Relaxed structures from a DFT study of these cases:
- bis(ethylcyclopentadienyl)ruthenium adsorbed on a full inhibitor layer of butyltrihydroxysilane (bound by Si(nBu)(OH)3 → SiC4H11O3* + H*; 2.8 per nm²) on methylated amorphous SiO2 (a model of SiOCH), with 2.8 Si-CH3 and 1.4 OH per nm²
- the reaction [C4H10O3Si]H* + Ru(EtCp)2 → [C4H10O3Si]Ru(EtCp)* + EtCpH (Ru(EtCp)2 = bis(ethylcyclopentadienyl)ruthenium) at a full inhibitor layer of butyltrihydroxysilane (bound by Si(nBu)(OH)3 → SiC4H11O3* + H*; 2.8 per nm²) on methylated amorphous SiO2 (a model of SiOCH), with 2.8 Si-CH3 and 1.4 OH per nm²
- the reaction O-H* + Ru(EtCp)2 → O-Ru(EtCp)* + EtCpH (Ru(EtCp)2 = bis(ethylcyclopentadienyl)ruthenium) at a full inhibitor layer of butyltrihydroxysilane (bound by Si(nBu)(OH)3 → SiC4H11O3* + H*; 2.8 per nm²) on methylated amorphous SiO2 (a model of SiOCH), with 2.8 Si-CH3 and 1.4 OH per nm²
- bis(ethylcyclopentadienyl)ruthenium adsorbed on a full inhibitor layer of butyltrihydroxysilane (bound by Si(nBu)(OH)3 → SiC4H11O3* + H*; 2.8 per nm²), less one molecule per cell, on methylated amorphous SiO2 (a model of SiOCH), with 2.8 Si-CH3 and 1.4 OH per nm²
- the reaction [C4H10O3Si]H* + Ru(EtCp)2 → [C4H10O3Si]Ru(EtCp)* + EtCpH (Ru(EtCp)2 = bis(ethylcyclopentadienyl)ruthenium) at a full inhibitor layer of butyltrihydroxysilane (bound by Si(nBu)(OH)3 → SiC4H11O3* + H*; 2.8 per nm²), less one molecule per cell, on methylated amorphous SiO2 (a model of SiOCH), with 2.8 Si-CH3 and 1.4 OH per nm²
- the reaction O-H* + Ru(EtCp)2 → O-Ru(EtCp)* + EtCpH (Ru(EtCp)2 = bis(ethylcyclopentadienyl)ruthenium) at a full inhibitor layer of butyltrihydroxysilane (bound by Si(nBu)(OH)3 → SiC4H11O3* + H*; 2.8 per nm²), less one molecule per cell, on methylated amorphous SiO2 (a model of SiOCH), with 2.8 Si-CH3 and 1.4 OH per nm²

They can include metastable forms and reference structures, such as a clean host or a free molecule. Learned potentials proposed many of the starting structures, and made any amorphous part.

A slab (C20H68O68Si33), relaxed in r2SCAN+rVV10 with the first 34 atoms held:
189
Lattice="12.0481 0 0 -0.1842 12.0409 0 0 0 30" pbc="T T F"
H 6.495 8.504 6
H 1.397 2.37 6.221
H 5.891 4.253 6.189
H 11.44 11.547 6.236
O 0.269 11.591 6.618
O 0.771 2.226 6.933
O 8.161 3.645 7.092
H 10.633 4.226 7.212
Si 6.606 3.958 7.436
Si 6.571 8.685 7.449
Si 0.771 0.764 7.654
O 7.192 10.182 7.744
H 2.94 4.14 7.884
Si 9.444 3.98 8.027
O 5.941 2.668 8.148
O 7.549 7.546 8.092
O 5.076 8.57 8.086
O 2.237 0.405 8.21
O 6.488 5.182 8.481
O 9.145 0.083 8.704
O 11.695 0.874 8.784
O 9.067 5.368 8.81
O 3.884 10.753 8.875
O 9.703 2.679 8.951
Si 7.654 6.183 8.968
Si 7.948 10.878 9.001
Si 3.326 0.06 9.346
Si 10.2 1.178 9.301
Si 4.285 9.267 9.312
O 8.806 9.659 9.647
O 2.968 8.441 9.835
O 6.863 11.426 10.101
O 5.329 9.28 10.562
O 2.308 11.819 10.685
Si 2.958 4.275 9.352
O 4.459 1.164 9.647
Si 5.33 2.517 9.632
O 2.909 5.862 9.559
O 4.348 3.74 9.992
O 1.766 3.515 10.158
O 7.334 6.468 10.522
Si 2.886 7.045 10.632
O 6.56 2.606 10.666
O 10.242 1.029 10.91
Si 9.217 9.506 11.221
O 10.751 9.897 11.448
O 1.514 6.949 11.457
O 11.68 3.108 11.572
O 4.222 7.029 11.565
Si 1.234 3.25 11.676
O 9.022 3.199 11.713
Si 7.111 11.557 11.71
O 9.027 7.99 11.784
Si 10.356 2.281 11.938
Si 7.554 2.538 11.928
Si 5.039 8.401 11.921
Si 7.706 7.066 11.971
Si 1.957 0.236 12.138
O 8.247 10.474 12.084
O 7.82 0.972 12.192
O 1.909 1.874 12.257
H 10.877 6.754 12.417
O 0.279 11.722 12.363
O 6.47 7.962 12.532
O 1.545 4.561 12.602
O 5.817 11.348 12.643
O 11.395 5.993 12.702
Si 0.965 6.088 12.718
Si 11.51 10.4 12.795
H 4.09 4.078 12.859
O 4.099 9.238 12.902
H 7.611 5.066 13.047
O 8.084 5.918 13.05
O 6.937 3.316 13.202
O 2.69 11.527 13.231
O 0.364 9.148 13.277
O 10.414 1.742 13.462
C 4.381 4.159 13.908
Si 3.418 10.266 13.948
O 1.481 6.89 14.046
O 10.498 10.735 14.011
H 10.139 11.63 14.01
O 5.299 1.423 14.058
H 4.742 5.181 14.064
Si 5.673 11.938 14.188
Si 5.72 2.982 14.284
H 3.501 4.024 14.535
Si 1.134 8.42 14.507
H 9.026 5.638 14.567
O 11.682 3.692 14.793
O 2.438 9.327 14.819
H 8.109 0.574 14.919
Si 10.787 2.333 14.941
H 11.185 4.521 14.899
O 4.554 10.963 14.86
H 7.697 10.86 15.061
C 7.213 11.832 15.183
H 7.587 7.92 15.318
O 9.365 5.362 15.442
H 1.276 3.941 15.544
O 11.615 1.173 15.653
O 6.354 3.177 15.749
H 9.178 3.626 15.701
O 9.419 2.674 15.752
O 0.224 8.417 15.834
H 6.595 6.631 16.016
O 1.987 4.042 16.207
C 7.425 7.315 16.214
H 6.965 11.954 16.242
H 0.405 10.42 16.359
H 4.067 6.706 16.597
H 5.136 9.122 16.584
O 0.892 11.23 16.551
Si 8.937 6.383 16.688
H 1.85 2.212 16.837
O 0.39 6.029 16.939
Si 0.303 0.549 16.986
H 4.567 1.076 16.97
O 10.167 7.394 16.989
H 2.633 7.622 16.975
H 7.122 7.985 17.019
H 8.355 2.177 17.08
Si 11.782 7.503 17.119
H 3.637 9.821 17.173
H 9.2 11.785 17.232
Si 6.239 2.85 17.356
C 3.461 7.07 17.436
O 1.443 1.611 17.484
Si 1.524 4.982 17.479
C 4.563 9.335 17.488
H 10.232 10.437 17.634
C 4.824 1.751 17.796
O 7.67 2.15 17.775
H 3.945 2.391 17.94
O 8.65 5.441 17.981
C 9.827 11.376 18.033
H 5.13 10.054 18.082
H 7.342 10.203 18.071
O 6.037 4.255 18.153
H 6.813 4.835 18.151
C 2.929 5.886 18.248
C 4.265 8.066 18.264
C 11.142 0.316 18.355
H 0.919 3.059 18.453
H 3.743 5.199 18.503
H 10.722 1.287 18.65
O 0.798 4.017 18.594
H 5.189 7.591 18.614
C 0.221 8.362 18.668
H 1.285 8.609 18.671
H 8.473 9.017 18.722
H 3.234 11.643 18.7
H 11.716 9.296 18.784
H 5.886 0.218 18.887
C 7.951 9.953 18.944
C 5.069 0.927 19.07
H 8.53 3 19.119
H 2.538 6.248 19.21
H 3.696 8.314 19.168
C 8.95 11.061 19.24
H 11.519 12.003 19.229
H 11.499 4.832 19.304
C 3.831 0.172 19.539
Si 9.272 5.112 19.502
H -0.003 7.726 19.525
H 8.431 11.974 19.549
O 10.841 5.508 19.561
O 9.061 3.522 19.748
H 3.057 0.895 19.817
H 7.275 9.773 19.782
H 5.421 1.58 19.879
H 6.436 6.291 19.861
H 9.589 10.767 20.081
H 4.683 10.53 20.435
H 8.686 7.221 20.543
C 8.412 6.177 20.743
C 3.941 11.284 20.71
C 6.891 6.039 20.826
H 6.623 4.994 21.012
H 3.044 10.759 21.043
H 4.269 6.959 21.057
H 4.338 11.838 21.564
H 8.857 5.942 21.718
H 6.496 7.97 21.683
C 6.264 6.92 21.901
C 4.757 6.733 22.007
H 4.509 5.701 22.265
H 4.322 7.382 22.769
H 6.736 6.699 22.864

A slab (C34H86O68RuSi33), relaxed in r2SCAN+rVV10 with the first 34 atoms held:
222
Lattice="12.0481 0 0 -0.1842 12.0409 0 0 0 35" pbc="T T F"
H 6.495 8.504 6
H 1.397 2.37 6.221
H 5.891 4.253 6.189
H 11.44 11.547 6.236
O 0.269 11.591 6.618
O 0.771 2.226 6.933
O 8.161 3.645 7.092
H 10.633 4.226 7.212
Si 6.606 3.958 7.436
Si 6.571 8.685 7.449
Si 0.771 0.764 7.654
O 7.192 10.182 7.743
H 2.94 4.14 7.884
Si 9.444 3.98 8.027
O 5.941 2.668 8.147
O 7.549 7.546 8.092
O 5.076 8.57 8.086
O 2.237 0.405 8.21
O 6.488 5.182 8.481
O 9.145 0.083 8.704
O 11.695 0.874 8.784
O 9.067 5.368 8.81
O 3.884 10.753 8.875
O 9.703 2.679 8.951
Si 7.654 6.183 8.968
Si 7.948 10.878 9.001
Si 3.326 0.06 9.346
Si 10.2 1.178 9.301
Si 4.285 9.267 9.312
O 8.806 9.659 9.647
O 2.968 8.441 9.835
O 6.863 11.426 10.101
O 5.329 9.28 10.562
O 2.308 11.819 10.685
Si 2.959 4.271 9.348
O 2.921 5.861 9.533
Si 5.345 2.51 9.643
O 4.466 1.159 9.652
O 4.35 3.73 9.977
O 1.756 3.54 10.169
O 7.364 6.463 10.529
Si 2.889 7.035 10.612
O 6.558 2.595 10.709
O 10.237 1.038 10.922
Si 9.173 9.511 11.221
O 1.506 6.956 11.414
O 10.671 10.031 11.413
O 4.231 7.005 11.538
O 11.678 3.065 11.615
Si 1.225 3.265 11.687
Si 7.062 11.528 11.709
O 9.022 3.175 11.81
O 9.05 7.988 11.77
Si 5.042 8.374 11.908
Si 10.362 2.242 12.021
Si 7.555 2.48 11.981
Si 7.722 7.057 11.984
Si 1.976 0.279 12.125
O 8.141 10.392 12.103
O 7.854 0.906 12.177
O 1.964 1.911 12.25
H 10.797 6.815 12.317
O 0.277 11.817 12.325
H 4.155 3.575 12.391
O 11.3 6.014 12.509
O 6.471 7.938 12.538
O 1.452 4.595 12.601
Si 0.864 6.116 12.645
O 5.721 11.377 12.589
Si 11.456 10.53 12.731
H 8.575 5.158 12.869
O 4.058 9.188 12.877
O 8.039 5.93 13.101
O 0.247 9.244 13.204
O 2.686 11.536 13.214
O 6.957 3.1 13.323
H 4.73 4.973 13.279
C 4.334 3.961 13.395
O 10.457 1.718 13.558
H 3.396 4.02 13.939
Si 3.378 10.235 13.9
H 10.127 11.85 13.898
O 1.29 6.967 13.967
O 10.468 10.94 13.957
O 5.191 1.336 14.167
Si 5.584 2.919 14.196
Si 5.607 11.874 14.173
Si 0.987 8.497 14.431
H 7.819 10.925 14.616
H 3.708 6.671 14.663
O 2.309 9.375 14.746
H 9.202 8.575 14.848
O 4.525 10.856 14.848
H 7.953 0.597 15.029
C 7.199 11.713 15.048
Si 10.638 2.268 15.135
H 7.979 5.773 15.122
H 2.681 1.904 15.154
O 9.717 3.637 15.194
H 10.206 4.433 15.438
O 0.065 2.502 15.624
O 2.182 4.404 15.585
H 5.072 8.376 15.569
H 7.623 8.627 15.64
O 5.924 3.341 15.715
H 1.392 3.838 15.684
H 4.847 5.821 15.681
C 3.998 6.518 15.707
O 0.059 8.519 15.742
C 8.698 8.542 15.818
H 10.811 10.716 15.764
H 1.442 11.536 15.821
O 9.85 1.127 16.024
C 2.678 1.464 16.139
O 8.11 5.783 16.082
H 7.01 11.454 16.089
C 4.457 7.85 16.308
H 9.03 9.411 16.385
C 2.097 0.202 16.485
H 3.6 8.504 16.489
H 8.467 3.665 16.641
Si 2.61 5.629 16.56
O 10.632 6.516 16.561
Si 9.049 6.964 16.695
O 10.816 10.874 16.723
O 1.276 6.52 16.838
Si -0.066 7.385 16.922
Si 6.38 3.092 17.246
H 6.269 9.645 17.161
Si 10.219 0.141 17.269
C 3.143 2.098 17.324
H 5.181 0.929 17.448
H 3.623 3.054 17.388
O 7.995 3.324 17.427
H 6.135 7.126 17.444
Ru 1.06 1.833 17.458
H 6.906 0.786 17.635
H 0.502 4.493 17.592
C 5.27 7.782 17.594
C 2.216 0.041 17.905
C 6.05 1.398 17.911
C 5.709 9.19 17.982
H 10.093 3.232 18.148
O 5.601 4.228 18.148
H 4.013 4.919 18.141
O 3.086 5.219 18.068
H 7.903 11.131 18.052
O 11.301 0.947 18.221
H 4.841 9.829 18.162
H 0.635 10.549 18.201
C 0.2 3.717 18.274
O 8.731 7.083 18.287
C 2.859 1.202 18.419
H 4.661 7.33 18.389
H 2.291 10.095 18.529
C 8.734 11.682 18.496
C 11.861 8.051 18.626
H 11.138 8.857 18.733
C 1.555 10.899 18.671
C 10.832 3.71 18.795
H 8.103 4.446 18.832
H 6.182 4.637 18.821
H 8.49 0.557 18.919
H 10.49 4.748 18.906
H 6.345 9.222 18.868
H 0.79 8.4 18.957
H 11.069 1.324 19.089
C 1.034 3.179 19.266
H 11.568 7.229 19.281
H 9.45 9.806 19.303
C 5.898 1.418 19.438
H 2.064 3.474 19.403
H 3.078 1.377 19.459
H 4.456 11.728 19.545
O 7.732 4.983 19.564
C 9.356 10.844 19.636
H 5.137 2.152 19.725
Si 8.279 6.524 19.748
H 6.146 11.389 19.778
H 6.825 1.784 19.901
H 6.24 7.444 19.893
H 10.376 11.183 19.855
C 5.546 0.062 20.032
C 10.937 3.031 20.14
C 1.342 11.144 20.158
H 0.632 11.959 20.317
H 9.019 2.169 20.436
C 0.188 2.738 20.38
O 7.063 7.402 20.387
H 0.946 10.25 20.643
H 10.405 5.849 20.733
H 2.275 11.409 20.663
H 7.61 10.347 20.802
C 8.553 10.883 20.935
C 9.752 2.757 21.006
C 9.637 6.584 21.002
H 10.141 7.555 20.967
H 9.231 3.702 21.195
H 8.291 11.923 21.158
H 0.567 2.255 21.273
C 5.345 0.109 21.538
H 4.528 0.786 21.805
H 4.925 11.165 21.946
H 6.244 0.472 22.044
H 9.504 9.224 21.957
C 9.305 10.284 22.115
H 10.569 1.103 22.15
C 10.073 2.061 22.319
H 10.267 10.782 22.267
H 8.538 5.39 22.445
C 9.151 6.299 22.428
H 8.487 7.106 22.756
H 9.163 1.868 22.889
H 10.733 2.674 22.936
H 8.731 10.375 23.039
H 10.971 5.351 23.055
C 10.301 6.141 23.416
H 10.896 7.062 23.421
H 9.263 4.881 24.84
C 9.828 5.816 24.825
H 9.173 6.601 25.209
H 10.664 5.711 25.518

A slab (C27H76O68RuSi33), relaxed in r2SCAN+rVV10 with the first 34 atoms held:
205
Lattice="12.0481 0 0 -0.1842 12.0409 0 0 0 35" pbc="T T F"
H 6.495 8.504 6
H 1.397 2.37 6.221
H 5.891 4.253 6.189
H 11.44 11.547 6.236
O 0.269 11.591 6.618
O 0.771 2.226 6.933
O 8.161 3.645 7.092
H 10.633 4.226 7.212
Si 6.606 3.958 7.436
Si 6.571 8.685 7.449
Si 0.771 0.764 7.654
O 7.192 10.182 7.743
H 2.94 4.14 7.884
Si 9.444 3.98 8.027
O 5.941 2.668 8.147
O 7.549 7.546 8.092
O 5.076 8.57 8.086
O 2.237 0.405 8.21
O 6.488 5.182 8.481
O 9.145 0.083 8.704
O 11.695 0.874 8.784
O 9.067 5.368 8.81
O 3.884 10.753 8.875
O 9.703 2.679 8.951
Si 7.654 6.183 8.968
Si 7.948 10.878 9.001
Si 3.326 0.06 9.346
Si 10.2 1.178 9.301
Si 4.285 9.267 9.312
O 8.806 9.659 9.647
O 2.968 8.441 9.835
O 6.863 11.426 10.101
O 5.329 9.28 10.562
O 2.308 11.819 10.685
Si 2.945 4.267 9.352
O 2.875 5.856 9.544
O 4.46 1.164 9.648
Si 5.335 2.517 9.64
O 4.342 3.738 9.985
O 1.752 3.516 10.168
O 7.364 6.46 10.526
Si 2.898 7.034 10.62
O 6.554 2.597 10.696
O 10.224 1.05 10.921
Si 9.187 9.521 11.223
O 1.556 6.971 11.487
O 4.273 6.982 11.497
O 10.685 10.026 11.453
O 11.67 3.08 11.609
Si 1.222 3.252 11.69
Si 7.067 11.53 11.709
O 8.993 3.194 11.811
O 9.059 7.996 11.762
Si 5.063 8.354 11.894
Si 10.344 2.266 12.004
Si 7.525 2.489 11.983
Si 7.739 7.062 11.969
Si 1.973 0.259 12.132
O 8.162 10.411 12.104
O 7.832 0.918 12.187
O 1.948 1.891 12.255
H 10.832 6.801 12.374
O 0.284 11.783 12.374
O 11.337 5.992 12.515
O 6.492 7.937 12.533
H 4.163 3.91 12.618
O 1.481 4.577 12.604
O 5.732 11.349 12.588
Si 0.897 6.1 12.691
H 8.503 5.097 12.777
Si 11.462 10.497 12.79
O 4.069 9.142 12.871
O 8.089 5.924 13.067
O 2.707 11.496 13.192
O 6.893 3.124 13.302
O 0.246 9.203 13.264
O 10.428 1.751 13.537
C 4.328 4.077 13.686
H 4.722 5.091 13.79
Si 3.399 10.199 13.884
O 1.291 6.938 14.034
O 10.493 10.867 14.042
H 10.086 11.745 14.027
O 5.109 1.338 14.063
Si 5.576 11.894 14.149
H 3.375 4.027 14.208
Si 5.582 2.893 14.258
Si 1.018 8.474 14.484
H 7.842 11.132 14.688
H 8.807 6.15 14.755
O 2.353 9.347 14.754
O 4.54 10.834 14.83
H 7.795 0.783 15.124
Si 10.517 2.237 15.12
H 3.532 6.821 15.119
C 7.13 11.85 15.095
H 2.92 0.621 15.236
H 8.963 9.114 15.323
O 9.44 3.439 15.351
H 9.658 4.396 15.403
O 11.987 2.552 15.621
O 9.336 6.052 15.567
H 7.358 8.415 15.614
H 1.151 3.897 15.695
O 1.89 4.534 15.65
O 6.048 3.092 15.788
O 0.173 8.545 15.843
O 9.85 0.965 15.928
C 8.322 8.649 16.077
H 11.079 10.726 16.066
H 6.907 11.55 16.12
H 4.583 5.939 16.202
C 3.705 6.601 16.176
C 2.782 0.802 16.287
H 4.83 8.434 16.401
H 3.421 2.928 16.491
H 8.499 3.322 16.791
Si 2.286 5.579 16.825
Si 9.11 7.142 16.78
C 4.036 7.893 16.931
H 3.177 8.571 16.914
H 8.142 9.387 16.861
C 3.05 2.029 16.952
O 10.918 10.931 16.997
Ru 1.028 1.575 17.098
H 1.692 10.929 17.054
O 0.947 6.423 17.219
Si 10.206 0.202 17.319
Si 0.069 7.767 17.288
C 2.053 11.927 17.262
Si 6.356 2.95 17.369
O 10.551 7.412 17.461
O 7.978 3.151 17.61
H 4.967 0.943 17.768
H 6.671 0.608 17.892
O 8.202 6.515 17.972
O 5.541 4.176 18.11
H 7.935 11.16 18.129
C 5.906 1.339 18.153
O 11.17 1.307 18.156
O 2.756 4.886 18.232
C 2.677 1.871 18.339
H 3.694 4.629 18.25
H 10.709 2.122 18.388
H 5.311 7.005 18.403
C 4.466 7.707 18.38
C 2.201 0.539 18.542
H 5.726 9.473 18.513
H 1.658 9.122 18.591
C 8.746 11.752 18.56
C 0.632 8.772 18.717
H 6.038 4.54 18.866
H -0.012 9.634 18.87
H 4.033 9.767 18.881
H 8.471 0.608 18.987
H 3.66 7.237 18.953
C 4.845 9.045 19.003
H 2.704 2.656 19.077
H 8.001 4.121 19.13
H 9.814 10.001 19.261
Si 8.281 6.252 19.588
H 0.608 8.146 19.613
H 0.544 11.491 19.596
C 5.823 1.476 19.681
H 10.67 5.776 19.723
C 9.435 10.942 19.676
O 7.669 4.74 19.812
C 1.473 12.019 19.818
H 5.094 2.251 19.941
H 10.312 11.491 20.042
H 4.285 11.892 19.962
H 6.782 1.828 20.087
H 6.437 7.437 20.097
H 10.325 7.439 20.101
H 5.055 8.983 20.075
H 5.966 11.438 20.092
H 2.161 11.257 20.205
C 9.982 6.416 20.289
C 5.433 0.175 20.366
O 7.341 7.313 20.395
H 0.718 1.797 20.526
H 7.695 10.006 20.522
C 1.405 1.03 20.889
C 8.524 10.638 20.858
H 2.331 1.525 21.189
H 8.084 11.572 21.223
H 9.713 9.006 21.64
H 0.968 0.576 21.779
H 0.148 5.731 21.783
C 10.078 6.1 21.785
C 5.351 0.296 21.88
H 9.789 5.059 21.965
C 9.265 9.939 21.989
H 4.608 1.041 22.176
H 11.756 7.387 22.151
H 6.31 0.608 22.303
C 11.477 6.343 22.341
H 9.358 6.712 22.34
H 4.892 11.388 22.345
H 10.068 10.569 22.381
H 8.595 9.692 22.814
C 11.582 6.047 23.83
H 11.326 5.006 24.041
H 0.543 6.224 24.206
H 10.897 6.677 24.401

A slab (C20H68O68Si33), relaxed in r2SCAN+rVV10 with the first 34 atoms held:
189
Lattice="12.0481 0 0 -0.1842 12.0409 0 0 0 30" pbc="T T F"
H 6.495 8.504 6
H 1.397 2.37 6.221
H 5.891 4.253 6.189
H 11.44 11.547 6.236
O 0.269 11.591 6.618
O 0.771 2.226 6.933
O 8.161 3.645 7.092
H 10.633 4.226 7.212
Si 6.606 3.958 7.436
Si 6.571 8.685 7.449
Si 0.771 0.764 7.654
O 7.192 10.182 7.744
H 2.94 4.14 7.884
Si 9.444 3.98 8.027
O 5.941 2.668 8.148
O 7.549 7.546 8.092
O 5.076 8.57 8.086
O 2.237 0.405 8.21
O 6.488 5.182 8.481
O 9.145 0.083 8.704
O 11.695 0.874 8.784
O 9.067 5.368 8.81
O 3.884 10.753 8.875
O 9.703 2.679 8.951
Si 7.654 6.183 8.968
Si 7.948 10.878 9.001
Si 3.326 0.06 9.346
Si 10.2 1.178 9.301
Si 4.285 9.267 9.312
O 8.806 9.659 9.647
O 2.968 8.441 9.835
O 6.863 11.426 10.101
O 5.329 9.28 10.562
O 2.308 11.819 10.685
Si 2.948 4.272 9.351
O 4.459 1.163 9.647
Si 5.322 2.519 9.627
O 2.902 5.859 9.558
O 4.336 3.737 9.993
O 1.751 3.512 10.153
O 7.336 6.472 10.522
O 6.56 2.614 10.647
Si 2.878 7.044 10.627
O 10.253 1.043 10.912
Si 9.233 9.513 11.221
O 1.497 6.94 11.447
O 10.773 9.886 11.459
O 11.683 3.127 11.611
O 4.208 7.031 11.569
Si 1.243 3.247 11.68
O 9.013 3.221 11.687
Si 7.127 11.57 11.708
O 9.025 8.003 11.792
Si 10.343 2.3 11.938
Si 7.547 2.558 11.91
Si 5.037 8.401 11.921
Si 7.708 7.073 11.969
Si 1.982 0.235 12.147
O 8.28 10.503 12.077
O 7.816 0.994 12.184
O 1.917 1.871 12.253
O 0.317 11.697 12.401
O 6.467 7.96 12.53
O 1.611 4.559 12.592
Si 1.048 6.086 12.748
H 10.9 6.672 12.667
O 5.851 11.339 12.66
Si 11.542 10.37 12.809
O 11.48 5.931 12.876
O 4.101 9.231 12.916
H 7.616 5.068 13.028
O 8.09 5.92 13.043
H 3.983 4.047 13.058
O 6.908 3.35 13.165
O 2.762 11.554 13.217
O 0.401 9.112 13.279
O 10.343 1.781 13.468
O 1.623 6.912 14.034
Si 3.467 10.296 13.953
O 10.534 10.695 14.031
O 5.365 1.417 14.094
C 4.361 4.116 14.077
H 10.219 11.605 14.079
H 4.687 5.148 14.238
Si 5.734 11.932 14.209
Si 5.767 2.98 14.317
H 11.441 4.469 14.442
Si 1.199 8.418 14.514
O 11.818 3.619 14.718
H 8.803 5.675 14.687
H 3.542 3.916 14.769
O 2.456 9.396 14.846
Si 10.797 2.358 14.931
H 7.861 10.923 14.929
O 4.616 10.952 14.876
H 8.115 0.656 15.013
H 7.831 8.253 15.056
C 7.295 11.824 15.178
O 11.566 1.145 15.619
O 9.085 5.459 15.596
O 6.505 3.17 15.731
H 1.216 3.805 15.738
O 9.509 2.809 15.802
H 9.269 3.766 15.756
H 6.579 7.285 15.848
O 0.321 8.385 15.847
C 7.522 7.814 16.008
H 1.414 10.72 16.112
O 1.415 11.676 16.209
H 7.054 11.782 16.243
O 1.853 3.884 16.476
H 3.749 6.635 16.586
H 4.974 9.014 16.551
Si 8.817 6.691 16.675
H 7.331 8.633 16.704
Si 0.336 0.432 16.852
O 0.322 5.998 16.932
O 10.183 7.525 16.905
Si 11.789 7.505 17.112
H 10.883 10.503 17.23
H 4.022 2.184 17.285
H 1.515 2.263 17.277
H 8.44 2.512 17.313
H 2.511 7.671 17.258
H 9.369 0.323 17.362
H 5.232 0.93 17.363
Si 6.283 3.109 17.355
C 3.335 7.002 17.533
Si 1.365 4.954 17.633
C 4.667 9.156 17.588
H 3.778 9.793 17.572
O 0.959 1.631 17.778
C 4.956 1.904 17.789
C 11.066 11.404 17.831
O 5.89 4.579 17.93
O 7.741 2.655 17.973
H 6.64 5.186 18.05
O 8.347 6.016 18.078
H 5.46 9.712 18.096
C 9.724 12.01 18.247
C 4.382 7.828 18.27
H 8.68 10.136 18.344
C 2.809 5.828 18.365
H 5.297 7.236 18.366
H 3.619 5.111 18.539
H 1 9.085 18.539
H 6.939 11.96 18.601
H 0.488 3.161 18.677
C 0.246 8.311 18.695
H 11.61 11.067 18.72
O 0.543 4.126 18.793
H 10.067 0.85 18.88
C 8.849 11.005 18.994
H 2.952 0.551 19.112
H 11.426 8.766 19.173
C 4.722 1.754 19.299
H 11.196 5.052 19.301
H 4.032 8.008 19.292
H 4.251 11.672 19.287
H 8.254 3.649 19.407
O 10.634 5.835 19.449
H 2.512 6.185 19.359
H 0.639 7.575 19.395
C 7.521 11.59 19.449
Si 9.019 5.754 19.587
C 3.903 0.517 19.653
H 4.221 2.651 19.68
H 6.926 8.108 19.73
H 5.683 1.703 19.825
H 9.403 10.628 19.862
H 6.915 10.851 19.976
H 7.862 0.398 20.118
O 8.463 4.316 20.086
H 9.221 7.935 20.622
H 6.387 6.751 20.695
C 7.086 7.596 20.687
C 8.528 7.095 20.759
H 5.129 9.62 20.826
C 3.655 0.389 21.149
H 2.905 11.527 21.387
H 3.094 1.246 21.527
H 4.599 0.343 21.698
H 8.737 6.709 21.765
H 4.587 8.249 21.791
C 6.734 8.547 21.826
C 5.306 9.071 21.755
H 7.44 9.385 21.821
H 5.084 9.746 22.583
H 6.889 8.029 22.778
